Relaxed surfaces of In2SbTe (P4/mmm)

Miller indices refer to the conventional cell with roughly a = 4.4 Å, c = 6.1 Å. A slab's termination, or an adsorbate's site, needn't be the most stable one. Unless it was free, the lattice is the bulk crystal's, which may come from another functional.

A (001) slab with InTe beyond the crystal's formula (In5Sb2Te3), relaxed in r2SCAN+rVV10:
10
Lattice="4.3235 0 0 0 4.3235 0 0 0 26.5411" pbc="T T F"
Te 2.162 2.162 6.926
In 0 0 7.366
In 2.162 2.162 10.106
Sb 0 0 10.299
In 0 0 13.271
Te 2.162 2.162 13.271
Sb 0 0 16.242
In 2.162 2.162 16.435
In 0 0 19.175
Te 2.162 2.162 19.615

A (001) slab with In4Te2 beyond the crystal's formula (In8Sb2Te4), relaxed in r2SCAN+rVV10:
14
Lattice="6.1143 0 0 0 6.1143 0 0 0 26.5411" pbc="T T F"
In 4.584 4.802 7.848
Te 2.974 0.323 9.973
Te 0.083 3.17 9.974
In 6.112 0.185 10.345
In 3.059 3.308 10.345
Sb 0.001 0.208 13.271
In 3.058 0.228 13.271
In 0.001 3.265 13.272
Sb 3.058 3.286 13.271
In 0.002 0.186 16.196
In 3.055 3.309 16.197
Te 3.141 0.324 16.566
Te 6.031 3.17 16.567
In 1.527 4.807 18.692

A (001) slab with In10Te6 beyond the crystal's formula (In14Sb2Te8), relaxed in r2SCAN+rVV10:
24
Lattice="6.1143 0 0 0 6.1143 0 0 0 32.6417" pbc="T T F"
Te 5.065 3.059 7.33
In 5.092 0 7.625
Te 1.856 0 8.713
In 1.609 3.057 8.687
In 4.246 3.058 10.321
In 4.253 0.001 10.557
Te 0.064 3.057 12.858
Te 2.895 0 13.141
In 6.026 0 13.348
In 3.055 3.057 13.372
Sb 0 0 16.321
In 3.057 0 16.321
In 0 3.057 16.321
Sb 3.057 3.057 16.321
In 0.088 0 19.294
In 3.06 3.058 19.27
Te 3.22 0 19.501
Te 6.05 3.057 19.784
In 1.862 6.113 22.084
In 1.869 3.056 22.32
Te 4.259 0 23.929
In 4.506 3.057 23.955
In 1.022 0 25.017
Te 1.049 3.056 25.311

A (001) slab with InSb beyond the crystal's formula (In5Sb3Te2), relaxed in r2SCAN+rVV10:
10
Lattice="4.3235 0 0 0 4.3235 0 0 0 26.5411" pbc="T T F"
Sb 0 0 7.164
In 2.162 2.162 7.231
In 0 0 10.13
Te 2.162 2.162 10.258
Sb 0 0 13.271
In 2.162 2.162 13.271
Te 2.162 2.162 16.283
In 0 0 16.411
In 2.162 2.162 19.31
Sb 0 0 19.378
